Relaxed structures: Zr3Co2Ga4

In Zr3Co2Ga4, one Co atom in 6 (next to 3 Ga and 6 Zr) was replaced by Mn or Ir. All runs used one cell of 27 atoms, in which the atoms and the lattice relaxed.

Zr3Co2Ga4 (P-6), relaxed in r2SCAN+rVV10:
{"group": "P-6", "cell": {"a": 6.603, "c": 3.784}, "sites": [["Co", "1b", 0, 0, 0.5], ["Co", "1c", "1/3", "2/3", 0], ["Ga", "1e", "2/3", "1/3", 0], ["Ga", "3j", 0.0114, 0.7611, 0], ["Zr", "3k", 0.0152, 0.4128, 0.5]]}

Zr3Co2Ga4 (started in P-6), relaxed in HSE06:
{"group": "P3", "cell": {"a": 6.634, "c": 3.766}, "sites": [["Co", "1a", 0, 0, 0], ["Co", "1c", "2/3", "1/3", 0.5003], ["Ga", "1b", "1/3", "2/3", 0.5], ["Ga", "3d", 0.2508, 0.2401, 0.5], ["Zr", "3d", 0.4108, 0.0154, 0.9999]]}

Mn substituting for Co (next to 3 Ga and 6 Zr) in Zr3Co2Ga4 (P-6), 1 in 6, relaxed in r2SCAN:
{"group": "R3", "cell": {"a": 11.991, "c": 10.467}, "sites": [["Co", "3a", 0, 0, 0.4867], ["Co", "3a", 0, 0, 0.8468], ["Co", "9b", 0.0005, 0.671, 0.6666], ["Ga", "9b", 0.0008, 0.3362, 0.1665], ["Ga", "9b", 0.0822, 0.8374, 0.8371], ["Ga", "9b", 0.0838, 0.8367, 0.4963], ["Ga", "9b", 0.0846, 0.5819, 0.8332], ["Mn", "3a", 0, 0, 0.1668], ["Zr", "9b", 0.1838, 0.0662, 0.6661], ["Zr", "9b", 0.1931, 0.0717, 0.33], ["Zr", "9b", 0.1937, 0.0714, 0.0039]]}

Mn substituting for Co (next to 3 Ga and 6 Zr) in Zr3Co2Ga4 (P-6), 1 in 6, relaxed in PBEsol:
{"group": "R3", "cell": {"a": 11.921, "c": 10.368}, "sites": [["Co", "3a", 0, 0, 0.175], ["Co", "3a", 0, 0, 0.8253], ["Co", "9b", 0.0001, 0.6698, 0], ["Ga", "9b", 0.0007, 0.3354, 0.4999], ["Ga", "9b", 0.0831, 0.8374, 0.1694], ["Ga", "9b", 0.084, 0.8369, 0.8309], ["Ga", "9b", 0.0845, 0.8364, 0.4998], ["Mn", "3a", 0, 0, 0.4999], ["Zr", "9b", 0.1864, 0.0672, 0.9996], ["Zr", "9b", 0.1918, 0.0704, 0.6641], ["Zr", "9b", 0.1923, 0.0703, 0.3363]]}

Mn substituting for Co (next to 3 Ga and 6 Zr) in Zr3Co2Ga4 (P-6), 1 in 6, relaxed in r2SCAN+rVV10:
{"group": "R3", "cell": {"a": 11.951, "c": 10.439}, "sites": [["Co", "3a", 0, 0, 0.4872], ["Co", "3a", 0, 0, 0.8464], ["Co", "9b", 0.0004, 0.6709, 0.6666], ["Ga", "9b", 0.0008, 0.3361, 0.1666], ["Ga", "9b", 0.0823, 0.8374, 0.837], ["Ga", "9b", 0.0838, 0.8367, 0.4964], ["Ga", "9b", 0.0846, 0.5819, 0.8332], ["Mn", "3a", 0, 0, 0.1667], ["Zr", "9b", 0.1842, 0.0661, 0.6662], ["Zr", "9b", 0.1932, 0.0714, 0.3301], ["Zr", "9b", 0.1938, 0.0712, 0.0038]]}

Mn substituting for Co (next to 3 Ga and 6 Zr) in Zr3Co2Ga4 (P-6), 1 in 6, relaxed in HSE06:
{"group": "R3", "cell": {"a": 12.021, "c": 10.387}, "sites": [["Co", "3a", 0, 0, 0.4814], ["Co", "3a", 0, 0, 0.8523], ["Co", "9b", 0.0012, 0.6718, 0.6666], ["Ga", "9b", 0.0006, 0.3367, 0.1664], ["Ga", "9b", 0.0821, 0.838, 0.8382], ["Ga", "9b", 0.0831, 0.5811, 0.8335], ["Ga", "9b", 0.0844, 0.8366, 0.4951], ["Mn", "3a", 0, 0, 0.167], ["Zr", "9b", 0.1793, 0.0646, 0.6658], ["Zr", "9b", 0.1928, 0.0727, 0.3294], ["Zr", "9b", 0.1935, 0.0722, 0.0049]]}

Ir substituting for Co (next to 3 Ga and 6 Zr) in Zr3Co2Ga4 (P-6), 1 in 6, relaxed in r2SCAN (doubtful: two programs disagree under PBEsol):
{"group": "R3", "cell": {"a": 11.551, "c": 11.397}, "sites": [["Co", "3a", 0, 0, 0.1686], ["Co", "3a", 0, 0, 0.829], ["Co", "9b", 0.0013, 0.6652, 0.6667], ["Ga", "9b", 0.0011, 0.3338, 0.8333], ["Ga", "9b", 0.0751, 0.8311, 0.1674], ["Ga", "9b", 0.077, 0.8315, 0.8321], ["Ga", "9b", 0.0784, 0.8244, 0.5006], ["Ir", "3a", 0, 0, 0.5013], ["Zr", "9b", 0.1885, 0.0627, 0.9994], ["Zr", "9b", 0.1951, 0.067, 0.3327], ["Zr", "9b", 0.1959, 0.0673, 0.668]]}

Ir substituting for Co (next to 3 Ga and 6 Zr) in Zr3Co2Ga4 (P-6), 1 in 6, relaxed in PBEsol (doubtful: two programs disagree under PBEsol):
{"group": "R3", "cell": {"a": 11.596, "c": 11.082}, "sites": [["Co", "3a", 0, 0, 0.1706], ["Co", "3a", 0, 0, 0.8279], ["Co", "9b", 0.0015, 0.6699, 0.0001], ["Ga", "9b", 0.0013, 0.3336, 0.8333], ["Ga", "9b", 0.0775, 0.8332, 0.168], ["Ga", "9b", 0.0791, 0.8334, 0.8315], ["Ga", "9b", 0.0792, 0.5855, 0.1673], ["Ir", "3a", 0, 0, 0.5007], ["Zr", "9b", 0.1874, 0.0633, 0.9996], ["Zr", "9b", 0.1959, 0.0684, 0.3332], ["Zr", "9b", 0.1962, 0.0685, 0.6673]]}

Ir substituting for Co (next to 3 Ga and 6 Zr) in Zr3Co2Ga4 (P-6), 1 in 6, relaxed in r2SCAN+rVV10:
{"group": "R3", "cell": {"a": 11.516, "c": 11.361}, "sites": [["Co", "3a", 0, 0, 0.4958], ["Co", "3a", 0, 0, 0.8353], ["Co", "9b", 0.0013, 0.6652, 0.3334], ["Ga", "9b", 0.001, 0.3338, 0.5], ["Ga", "9b", 0.0753, 0.8311, 0.8341], ["Ga", "9b", 0.0772, 0.8315, 0.4988], ["Ga", "9b", 0.0786, 0.8245, 0.1673], ["Ir", "3a", 0, 0, 0.1679], ["Zr", "9b", 0.1886, 0.0625, 0.6661], ["Zr", "9b", 0.1951, 0.0667, 0.9993], ["Zr", "9b", 0.1959, 0.0671, 0.3346]]}

Ir substituting for Co (next to 3 Ga and 6 Zr) in Zr3Co2Ga4 (P-6), 1 in 6, relaxed in HSE06:
{"group": "R3", "cell": {"a": 11.59, "c": 11.273}, "sites": [["Co", "3a", 0, 0, 0.1728], ["Co", "3a", 0, 0, 0.8251], ["Co", "9b", 0.0015, 0.6703, 0.0001], ["Ga", "9b", 0.0016, 0.3333, 0.8333], ["Ga", "9b", 0.076, 0.8321, 0.1683], ["Ga", "9b", 0.0777, 0.8323, 0.8312], ["Ga", "9b", 0.0791, 0.5869, 0.1673], ["Ir", "3a", 0, 0, 0.5009], ["Zr", "9b", 0.1863, 0.0627, 0.9996], ["Zr", "9b", 0.1967, 0.0685, 0.6668], ["Zr", "9b", 0.1968, 0.0689, 0.3337]]}
